Relaxed structures: amorphous Fe73B16Si11

A learned potential made each cell by melting and quenching, and DFT then relaxed it at 0 K.

A cell of the glass, with its volume free (16 B, 73 Fe and 11 Si atoms), relaxed in r2SCAN:
100
Lattice="10.2491 0 0 0 10.2491 0 0 0 10.2491" pbc="T T T"
Fe 7.374 8.944 0.032
Fe 9.343 7.394 0.115
B 7.024 3.07 0.164
Fe 5.045 2.306 0.603
Fe 1.084 6.103 0.74
Fe 5.338 7.602 0.728
Fe 5.772 4.912 0.82
B 3.73 3.73 0.858
Fe 3.528 5.776 0.963
Fe 6.952 0.828 1.094
Fe 2.708 1.512 1.097
Fe 8.995 2.524 1.066
B 0.856 2.722 1.051
B 2.046 9.537 1.077
Fe 4.162 9.543 1.149
Fe 0.452 0.618 1.284
Fe 8.08 4.867 1.31
Si 8.825 9.359 1.778
Fe 0.623 8.258 1.931
Fe 7.543 7.101 2.029
Fe 10.167 4.335 2.099
B 9.656 6.441 2.092
Fe 2.179 4.083 2.163
Fe 6.73 2.893 2.316
Fe 2.89 7.774 2.381
Si 4.912 0.931 2.544
Fe 6.51 9.195 2.656
Fe 4.545 4.269 2.767
Fe 0.71 2.116 3.013
Fe 2.344 0.017 3.125
Fe 8.709 1.065 3.097
B 3.148 5.735 3.104
Fe 4.995 6.803 3.12
Si 3.042 2.317 3.322
Si 6.71 5.152 3.275
Fe 1.114 6.146 3.419
Fe 9.29 7.96 3.814
Fe 8.985 5.646 3.931
Fe 4.496 9.084 4.001
Fe 6.507 1.123 4.123
Fe 8.336 3.298 4.197
Si 1.405 8.428 4.224
Si 0.435 3.944 4.425
Si 5.535 3.122 4.468
Si 7.868 9.594 4.547
B 9.871 1.81 4.697
Fe 2.973 4.238 4.706
Fe 6.839 7.363 4.66
Fe 4.215 1.138 4.902
Fe 2.956 6.766 4.984
Fe 1.836 1.763 5.295
B 7.495 5.222 5.29
Fe 5.282 5.244 5.369
Fe 0.11 10.124 5.407
B 8.512 6.615 5.808
Fe 0.291 7.066 5.849
Fe 8.127 1.294 5.885
Fe 2.885 9.338 5.943
Fe 5.904 9.702 6.017
Fe 4.88 7.535 6.212
Fe 1.258 4.945 6.285
B 5.971 1.554 6.353
Fe 7.011 3.456 6.47
Fe 8.396 8.613 6.52
Fe 10.153 2.504 6.615
Fe 4.402 3.127 6.577
Fe 9.116 4.771 6.796
Fe 6.813 6.16 7.048
Fe 3.456 5.409 7.092
Fe 4.202 0.859 7.23
Fe 1.66 0.654 7.466
Fe 2.195 3.135 7.46
B 5.466 4.627 7.539
Fe 0.559 8.526 7.636
B 4.382 9.137 7.64
Fe 9.577 0.381 7.71
Fe 2.846 7.597 7.769
Fe 7.172 0.363 8.031
B 0.375 3.888 8.141
Fe 8.841 6.827 8.061
Fe 6.335 8.296 8.238
Fe 0.934 6.071 8.421
Fe 5.87 2.451 8.535
Fe 8.534 2.619 8.482
B 8.701 8.933 8.612
Fe 7.076 4.528 8.891
Fe 4.904 6.399 8.874
Si 3.366 1.978 9.119
Fe 4.165 4.182 9.113
B 2.835 5.85 9.203
Fe 0.611 1.947 9.333
B 4.34 8.46 9.277
Fe 2.74 9.962 9.305
Fe 5.223 0.116 9.411
Fe 9.453 4.646 9.646
Fe 0.403 9.336 9.805
Si 8.817 0.626 9.897
Fe 1.816 4.009 9.891
Si 7.185 6.565 9.868
Fe 2.593 7.751 10.19

A cell of the glass, with its volume free (16 B, 73 Fe and 11 Si atoms), relaxed in r2SCAN:
100
Lattice="10.2706 0 0 0 10.2706 0 0 0 10.2706" pbc="T T T"
B 8.183 7.026 0.125
Fe 2.91 8.821 0.21
Fe 6.297 5.8 0.299
Si 8.303 9.238 0.272
Si 4.866 7.646 0.527
Fe 5.393 2.075 0.599
Fe 7.68 1.319 0.785
Fe 9.581 3.224 0.934
Fe 3.609 3.668 0.979
Fe 5.714 9.77 1.049
B 5.622 4.11 1.138
Fe 1.641 7.002 1.101
Fe 8.403 5.294 1.265
Si 1.603 2.48 1.392
Fe 10.177 0.875 1.555
B 2.522 5.247 1.558
Fe 9.459 7.377 1.833
Fe 6.858 7.64 1.772
B 9.867 9.269 1.811
Fe 3.504 0.906 1.856
Fe 4.446 5.841 2.015
Fe 7.303 3.385 2.134
Si 0.419 5.217 2.06
Fe 1.582 9.172 2.234
Fe 7.935 9.677 2.506
Fe 3.951 8.387 2.564
Fe 6.032 1.226 2.927
Si 8.567 1.589 3.074
Fe 5.008 3.429 3.119
Fe 2.512 3.728 3.179
Fe 6.55 5.534 3.271
Fe 0.023 3.136 3.369
Fe 2.503 6.288 3.448
Fe 1.543 1.172 3.485
Fe 8.95 5.159 3.731
Si 8.073 7.44 3.807
B 4.434 5.29 3.912
Fe 9.931 9.515 3.987
Fe 0.139 7.091 4.118
Fe 6.033 8.688 4.079
Fe 3.729 9.912 4.335
Si 1.971 8.474 4.417
Fe 3.741 1.923 4.632
Fe 7.558 3.269 4.555
Fe 7.59 0.245 4.727
B 5.51 0.457 4.693
Si 0.902 4.951 4.791
Fe 4.323 7.113 4.954
Fe 9.644 1.597 5.28
Fe 3.195 4.53 5.291
Si 1.61 2.647 5.49
Fe 5.63 4.76 5.529
Fe 7.784 5.824 5.749
Fe 1.48 0.217 5.775
Fe 5.75 2.168 5.849
Fe 8.066 8.467 5.893
Fe 2.128 6.609 6.011
B 9.467 10 6.018
Fe 9.613 3.76 6.099
Fe 0.458 8.391 6.344
Si 3.275 8.758 6.448
Fe 5.546 9.792 6.442
Fe 10.052 6.107 6.74
Fe 5.92 7.368 6.872
Fe 7.735 0.718 7.001
Fe 3.478 0.8 7.143
Fe 7.47 3.352 7.068
Fe 3.553 3.18 7.151
B 5.469 3.82 7.318
Fe 1.417 4.366 7.415
Fe 4.024 5.7 7.368
B 9.136 2.153 7.469
B 7.112 8.958 7.632
Fe 0.903 1.805 7.661
Fe 6.692 5.375 7.976
Fe 8.397 7.124 8.055
Fe 9.184 9.409 8.099
Fe 1.706 9.392 8.236
Fe 5.554 1.937 8.274
B 0.133 7.766 8.28
Fe 1.893 6.802 8.548
Fe 4.311 8.423 8.536
B 7.716 1.98 8.665
Fe 9.469 3.896 8.734
B 2.943 4.53 8.762
B 5.218 6.503 8.886
Fe 6.749 0.103 9.147
Fe 4.925 4.172 9.281
Fe 9.477 1.146 9.35
Fe 2.881 2.461 9.37
Fe 6.657 7.944 9.362
B 8.106 5.485 9.462
Si 4.114 0.4 9.557
B 0.749 2.557 9.667
Fe 10.089 6.187 9.694
Fe 7.258 3.565 9.867
Fe 3.49 6.026 10.033
Fe 1.611 0.569 10.122
Fe 0.317 8.718 10.136
Fe 1.435 4.503 10.152

A cell of the glass, with its volume free (16 B, 73 Fe and 11 Si atoms), relaxed in r2SCAN:
100
Lattice="10.2607 0 0 0 10.2607 0 0 0 10.2607" pbc="T T T"
Fe 9.911 1.119 0.576
Fe 2.341 5.647 0.709
Fe 6.901 2.744 0.827
Si 10.187 5.256 0.756
B 4.514 5.398 0.751
Fe 6.214 6.681 0.791
Fe 4.495 8.846 0.76
Fe 4.515 3.29 0.965
Fe 9.177 9.175 1.108
Fe 1.909 0.047 1.227
Fe 5.173 0.841 1.289
B 2.511 3.526 1.323
Si 2.349 7.934 1.345
Fe 7.972 5.164 1.458
B 8.033 7.498 1.49
Fe 9.333 3.02 1.944
Fe 6.578 8.946 2.026
Fe 7.61 0.925 2.315
Si 1.181 2.106 2.265
Fe 5.825 4.783 2.371
Fe 4.273 6.912 2.351
Fe 9.941 6.896 2.373
Fe 3.465 1.945 2.716
B 7.466 3.452 2.704
Fe 1.092 4.466 2.651
Fe 3.503 4.677 2.789
Si 0.754 9.006 2.952
Fe 3.3 9.39 3.138
Fe 7.208 6.743 3.241
Fe 9.771 0.75 3.292
Fe 5.707 2.46 3.281
B 5.354 8.174 3.492
Fe 9.033 4.66 3.639
Fe 2.054 7.022 3.57
Fe 8.636 8.765 3.567
Fe 5.435 0.083 3.716
Fe 8.206 2.37 4.248
B 0.473 5.814 4.161
Fe 1.727 0.721 4.276
B 9.021 6.552 4.258
B 2.524 2.812 4.386
Fe 6.857 4.392 4.572
B 3.548 6.023 4.624
Fe 0.282 3.044 4.653
Fe 4.493 4.025 4.846
Fe 5.543 6.323 4.848
B 1.933 8.847 4.911
B 0.057 9.742 4.936
Si 7.503 0.396 5.037
Fe 2.111 4.673 4.97
Fe 4.002 8.084 5.022
Fe 6.663 8.546 4.96
Fe 3.971 1.474 5.13
Fe 0.083 7.706 5.1
B 3.006 9.989 5.83
Fe 10.103 5.321 6.043
Fe 7.889 6.696 6.001
Fe 6.153 2.279 6.062
Fe 1.939 6.825 6.117
Fe 9.612 1.143 6.177
Si 8.461 3.58 6.162
Fe 8.78 9.037 6.312
Fe 5.149 10.105 6.322
Fe 1.739 1.986 6.359
Fe 4.036 5.858 6.802
Fe 6.254 4.879 6.892
Fe 1.115 9.465 6.875
Fe 3.849 3.095 6.974
Fe 5.832 7.857 7.115
Si 1.906 4.461 7.204
Fe 3.433 8.438 7.313
Fe 7.224 0.056 7.642
Si 9.975 7.28 7.555
Fe 10.243 3.117 7.73
Fe 3.31 0.739 7.785
Fe 8.52 5.147 7.931
B 7.941 8.075 7.956
B 5.411 3.523 8.079
Fe 7.325 2.774 8.163
B 2.222 2.665 8.361
Si 9.014 1.352 8.636
Si 6.726 6.463 8.636
Si 2.373 6.714 8.56
Fe 1.04 0.964 8.754
Fe 0.49 5.393 8.777
Fe 5.122 9.572 8.786
Fe 9.512 9.331 8.892
Fe 3.557 4.346 9.131
Fe 5.218 1.858 9.166
Fe 2.413 9.174 9.383
Fe 4.481 6.963 9.46
Fe 6.152 4.552 9.746
Fe 8.79 3.735 9.817
Fe 7.043 8.535 9.77
Fe 8.719 6.754 9.872
B 3.85 0.279 9.985
Fe 0.633 7.58 10.02
Fe 7.364 0.534 10.181
Fe 2.811 1.918 10.232
Fe 0.954 3.337 10.165

A cell of the glass, with its volume free (16 B, 73 Fe and 11 Si atoms), relaxed in r2SCAN:
100
Lattice="10.2668 0 0 0 10.2668 0 0 0 10.2668" pbc="T T T"
Fe 4.522 6.033 0.01
Si 1.795 2.264 0.234
B 3.743 8.008 0.293
B 0.311 8.369 0.307
Fe 8.31 0.674 0.417
Fe 0.514 4.322 0.439
B 2.668 0.271 0.475
Fe 2.277 6.44 0.652
Fe 0.55 0.291 0.813
Fe 4.162 1.761 0.93
Si 6.041 7.809 0.886
Fe 2.989 3.958 1.02
Si 9.437 2.534 1.279
Fe 8.403 4.711 1.397
Fe 10.165 6.632 1.351
Fe 2.038 8.775 1.584
Fe 4.468 9.613 1.633
Fe 6.857 2.683 1.67
Fe 9.332 8.975 1.797
B 4.748 3.471 2.028
B 1.412 5.174 2.136
Fe 5.902 5.467 2.057
Fe 4.073 7.221 2.229
Fe 6.921 9.847 2.166
Fe 2.395 0.821 2.534
Fe 7.839 6.991 2.453
Fe 0.913 3.172 2.792
Fe 3.39 5.044 2.935
Fe 5.248 1.418 2.964
Fe 9.341 0.972 3.063
Fe 1.552 7.067 3.132
Fe 9.945 5.469 3.445
B 9.683 7.556 3.381
Fe 7.949 4.427 3.571
Si 3.199 8.876 3.607
Fe 0.571 9.426 3.583
Fe 5.894 7.914 3.743
Fe 3.237 2.778 3.795
Fe 5.585 3.869 3.802
Si 7.341 2.19 3.952
B 6.598 5.847 4.035
B 4.885 5.947 3.951
Fe 8.389 9.134 4.21
Si 1.232 1.431 4.544
Si 1.695 5.116 4.567
Fe 3.851 0.534 4.689
Fe 9.511 2.858 4.664
Si 6.194 10.179 4.673
Fe 3.285 6.856 4.805
Fe 8.167 6.807 4.911
Fe 0.413 7.331 5.305
Fe 5.457 2.185 5.431
Fe 3.927 4.424 5.527
Fe 1.894 9.54 5.52
Fe 8.034 0.943 5.798
Fe 7.015 4.304 5.771
Fe 4.562 8.693 5.767
Fe 9.693 5.038 5.873
Fe 1.221 3.379 5.987
Fe 5.518 6.363 5.953
Fe 2.887 1.724 6.466
B 2.773 7.84 6.488
Fe 6.947 8.635 6.452
Si 9.35 9.235 6.473
B 7.347 6.407 6.705
Fe 0.353 1.009 6.8
Fe 2.302 5.802 6.873
B 4.483 2.973 6.997
Fe 8.897 2.912 7.11
Fe 5.479 0.584 7.213
B 0.44 6.328 7.202
B 2.909 3.716 7.347
Fe 1.092 8.357 7.436
Fe 3.249 9.745 7.407
Fe 8.94 7.073 7.647
Fe 6.378 2.764 7.776
B 5.172 8.861 7.848
B 1.622 2.661 8.023
Fe 4.822 4.869 7.967
Fe 7.527 4.867 7.976
Fe 0.209 4.419 8.137
Fe 8 0.768 8.171
B 8.069 8.794 8.245
Fe 6.323 7.215 8.364
Fe 3.68 7.343 8.389
Fe 1.776 0.712 8.731
Fe 3.805 2.259 8.859
Fe 9.828 9.561 9.046
Fe 2.569 4.783 9.116
Fe 10.084 2.042 9.165
Fe 0.692 6.797 9.22
Fe 6.555 9.438 9.347
Fe 4.268 9.958 9.534
Fe 8.006 3.117 9.648
Si 9.081 5.543 9.614
Fe 2.057 8.771 9.556
Si 6.108 1.411 9.8
Fe 6.868 5.753 10.14
Fe 5.5 3.759 10.163
Fe 8.35 7.854 10.159
